Relaxed structures: I-4 Ni3P(110) on R32 Ni3S2(10-11)

3 cells of Ni3P(110) on 5 of Ni3S2(10-11), with [1-1-3] along [2-31-1]; the film is strained by +1.4% and −1.6% in the plane and +0.4% along its normal. The learned potential PET-MAD placed the film on the substrate, for up to three pairs of terminations. DFT then relaxed up to 6 Å on each side of the interface, with the rest of the substrate held and the rest of the film rigid, and the same atoms of each slab alone.

The interface (117 Ni, 24 P and 30 S atoms), relaxed in r2SCAN+rVV10:
171
Lattice="-8.0037 4.0212 0 -4.0993 -8.0423 0 0 0 35.84" pbc="T T F"
S -11.088 -2.97 6.501
S -7.066 -2.97 6.501
S -3.045 -2.97 6.501
S -7.028 1.051 6.501
S -3.006 1.051 6.501
Ni -9.087 -3.802 6.634
Ni -5.066 -3.802 6.634
Ni -9.048 0.219 6.634
Ni -5.027 0.219 6.634
Ni -1.005 0.219 6.634
Ni -7.023 -4.97 7.493
Ni -3.001 -4.97 7.493
Ni -6.984 -0.949 7.493
Ni -2.962 -0.949 7.493
Ni -6.945 3.072 7.493
S -9.02 -4.945 8.524
S -4.999 -4.945 8.524
S -8.981 -0.923 8.524
S -4.96 -0.923 8.524
S -0.939 -0.924 8.524
Ni -3.978 -6.933 8.591
Ni -7.96 -2.912 8.591
Ni -3.939 -2.912 8.591
Ni -7.921 1.109 8.591
Ni -3.9 1.109 8.591
Ni -9.048 -3.977 10.523
Ni -5.027 -3.977 10.523
Ni -9.009 0.044 10.523
Ni -4.988 0.044 10.523
Ni -0.967 0.044 10.523
S -11.036 -2.979 10.569
S -7.015 -2.98 10.569
S -2.994 -2.979 10.569
S -6.976 1.042 10.569
S -2.955 1.042 10.569
Ni -7.027 -5.009 11.547
Ni -3.005 -5.009 11.547
Ni -6.987 -0.988 11.547
Ni -2.966 -0.988 11.547
Ni -6.949 3.034 11.547
S -9.055 -5.003 12.508
S -5.023 -4.984 12.536
S -9.018 -0.974 12.541
S -4.983 -0.972 12.543
S -0.969 -0.986 12.515
Ni -4.061 -6.98 12.568
Ni -8.03 -2.963 12.553
Ni -4.01 -2.978 12.591
Ni -8.013 1.035 12.58
Ni -3.985 1.043 12.564
Ni -9.142 -3.995 14.446
S -7.034 -3.007 14.521
Ni -1.062 -0.002 14.475
Ni -5.06 -4.015 14.567
S -11.155 -2.984 14.606
S -3.062 -3.039 14.635
Ni -9.068 -0.023 14.587
Ni -5.034 0.038 14.556
S -7.053 0.974 14.577
S -3.035 0.973 14.57
Ni -7.082 -5.081 15.502
Ni -7.042 2.984 15.521
Ni -6.977 -1.034 15.61
Ni -3.078 -5.068 15.745
Ni -3.033 -1.017 15.656
S -9.13 -5.003 16.372
Ni -8.074 -3.069 16.471
S -9.002 -1.125 16.518
S -1.007 -1.009 16.477
Ni -4.266 -7.055 16.614
S -5.197 -5.06 16.574
S -5.03 -0.913 16.6
Ni -4.082 -3.006 16.717
Ni -8.083 0.933 16.703
Ni -4.111 1.083 16.703
Ni -6.072 0.209 18.241
Ni -6.103 -6.346 18.277
Ni -5.933 -3.752 18.308
Ni -1.885 -2.235 18.256
Ni -10.057 -0.969 18.363
Ni -9.877 -5.072 18.451
Ni -4.296 -1.461 18.699
P -3.653 -3.594 18.83
Ni -8.349 -2.878 18.83
Ni -0.24 -0.176 18.75
P -7.611 1.659 18.807
P -7.662 -4.987 18.991
P -10.539 -3.013 19.206
P -6.488 -1.752 19.283
P -2.412 -0.286 19.272
Ni -4.126 1.038 19.542
Ni -4.148 -5.611 19.655
Ni -8.104 -0.296 19.686
Ni -4.954 -3.05 20.53
Ni -0.914 -1.756 20.521
Ni -8.998 -4.41 20.648
Ni -2.468 -3.613 20.663
Ni -6.437 1.721 20.667
Ni -6.471 -4.935 20.776
Ni -9.777 -1.873 20.98
Ni -5.742 -0.541 20.994
Ni -1.691 0.83 21.022
Ni -11.414 -3.778 21.118
Ni -3.349 -1.073 21.11
Ni -7.388 -2.435 21.183
Ni -4.271 -5.221 22.023
Ni -8.256 0.136 22.025
Ni -4.205 1.455 21.972
P -3.742 -3.066 22.34
P -7.721 2.289 22.333
P -7.791 -4.421 22.402
Ni -5.874 -3.345 22.949
P -10.78 -2.524 22.87
Ni -1.858 -1.993 22.927
P -6.742 -1.178 22.896
P -2.71 0.157 22.884
Ni -9.951 -4.693 22.965
Ni -6.28 -5.791 23.317
Ni -8.604 -2.425 23.323
Ni -4.541 -1.095 23.305
Ni -10.253 -0.42 23.308
Ni -0.507 0.247 23.311
Ni -6.212 0.916 23.293
Ni -7.952 -4.417 24.619
Ni -3.918 -3.077 24.619
Ni -7.887 2.285 24.619
Ni -4.056 -5.706 24.675
Ni -8.026 -0.345 24.675
Ni -3.991 0.996 24.675
Ni -10.333 -3.43 24.991
Ni -6.299 -2.089 24.991
Ni -2.264 -0.749 24.991
P -5.724 -4.329 25.061
P -1.69 -2.989 25.061
P -5.659 2.373 25.061
P -4.465 -7.713 25.579
P -8.435 -2.351 25.579
P -4.401 -1.011 25.579
Ni -6.17 -6.283 25.917
Ni -10.139 -0.921 25.917
Ni -6.105 0.419 25.917
Ni -6.951 -3.714 26.821
Ni -2.917 -2.373 26.821
Ni -6.886 2.988 26.821
Ni -8.579 -5.592 26.955
Ni -4.545 -4.251 26.955
Ni -8.514 1.11 26.955
Ni -3.812 -6.537 27.249
Ni -7.781 -1.176 27.249
Ni -3.747 0.165 27.249
Ni -9.415 -3.085 27.297
Ni -5.381 -1.745 27.297
Ni -1.347 -0.405 27.297
Ni -6.325 -6.014 28.289
Ni -10.294 -0.653 28.289
Ni -6.26 0.688 28.289
P -5.84 -3.924 28.801
P -1.805 -2.583 28.801
P -5.775 2.778 28.801
Ni -8.031 -4.048 29.102
Ni -3.996 -2.708 29.102
Ni -7.966 2.654 29.102
P -4.809 -7.337 29.198
P -8.778 -1.975 29.198
P -4.744 -0.635 29.198
Ni -4.259 -5.27 29.351
Ni -10.596 -3.281 29.37
Ni -6.562 -1.94 29.37
Ni -2.528 -0.6 29.37
Ni -8.229 0.091 29.351
Ni -4.194 1.432 29.351

The strained slab of I-4 Ni3P(110) alone (72 Ni and 24 P atoms), relaxed in r2SCAN+rVV10:
96
Lattice="-8.0037 4.0212 0 -4.0993 -8.0423 0 0 0 24" pbc="T T F"
Ni -6.148 -6.271 6.615
Ni -10.026 -4.96 6.6
Ni -5.991 -3.619 6.6
Ni -1.957 -2.279 6.6
Ni -10.117 -0.909 6.614
Ni -6.083 0.431 6.615
P -7.801 -4.926 6.745
P -3.766 -3.585 6.745
P -7.736 1.776 6.745
Ni -8.42 -2.826 6.876
Ni -4.386 -1.486 6.876
Ni -0.351 -0.145 6.877
P -10.633 -2.931 7.136
P -6.598 -1.591 7.136
P -2.564 -0.251 7.136
Ni -4.233 -5.546 7.665
Ni -8.203 -0.185 7.665
Ni -4.168 1.155 7.665
Ni -6.544 -4.941 8.706
Ni -8.976 -4.404 8.672
Ni -2.51 -3.601 8.706
Ni -4.942 -3.064 8.672
Ni -0.908 -1.724 8.672
Ni -6.479 1.76 8.706
Ni -9.78 -1.872 8.996
Ni -5.746 -0.532 8.996
Ni -1.711 0.809 8.996
Ni -11.392 -3.76 9.121
Ni -7.357 -2.42 9.121
Ni -3.323 -1.079 9.121
Ni -4.28 -5.256 10.042
Ni -8.249 0.105 10.042
Ni -4.215 1.446 10.042
P -7.775 -4.443 10.4
P -3.741 -3.103 10.4
P -7.71 2.259 10.4
P -10.766 -2.54 10.881
P -6.732 -1.2 10.881
P -2.697 0.141 10.881
Ni -9.943 -4.703 10.986
Ni -5.908 -3.362 10.986
Ni -1.874 -2.022 10.986
Ni -6.276 -5.808 11.339
Ni -8.574 -2.443 11.317
Ni -4.54 -1.103 11.317
Ni -10.245 -0.447 11.339
Ni -0.505 0.238 11.317
Ni -6.211 0.894 11.339
Ni -7.949 -4.423 12.638
Ni -3.915 -3.083 12.638
Ni -7.884 2.279 12.638
Ni -4.053 -5.712 12.694
Ni -8.023 -0.351 12.694
Ni -3.988 0.99 12.694
Ni -10.33 -3.435 13.01
Ni -6.296 -2.095 13.01
Ni -2.261 -0.755 13.01
P -5.721 -4.335 13.08
P -1.687 -2.995 13.08
P -5.656 2.367 13.08
P -4.463 -7.718 13.598
P -8.432 -2.357 13.598
P -4.398 -1.016 13.598
Ni -6.167 -6.289 13.935
Ni -10.137 -0.927 13.935
Ni -6.102 0.413 13.935
Ni -6.948 -3.72 14.84
Ni -2.914 -2.379 14.84
Ni -6.883 2.982 14.84
Ni -8.576 -5.598 14.974
Ni -4.542 -4.257 14.974
Ni -8.511 1.104 14.974
Ni -3.809 -6.543 15.268
Ni -9.412 -3.091 15.316
Ni -5.378 -1.751 15.316
Ni -7.778 -1.181 15.268
Ni -1.344 -0.41 15.316
Ni -3.744 0.159 15.268
Ni -6.322 -6.02 16.308
Ni -10.291 -0.659 16.308
Ni -6.257 0.682 16.308
P -5.837 -3.929 16.82
P -1.802 -2.589 16.82
P -5.772 2.772 16.82
Ni -8.028 -4.054 17.121
Ni -3.994 -2.714 17.121
Ni -7.963 2.648 17.121
P -4.806 -7.342 17.216
P -8.775 -1.981 17.216
P -4.741 -0.641 17.216
Ni -4.256 -5.276 17.37
Ni -10.593 -3.287 17.388
Ni -6.559 -1.946 17.388
Ni -2.525 -0.606 17.388
Ni -8.226 0.086 17.37
Ni -4.192 1.426 17.37
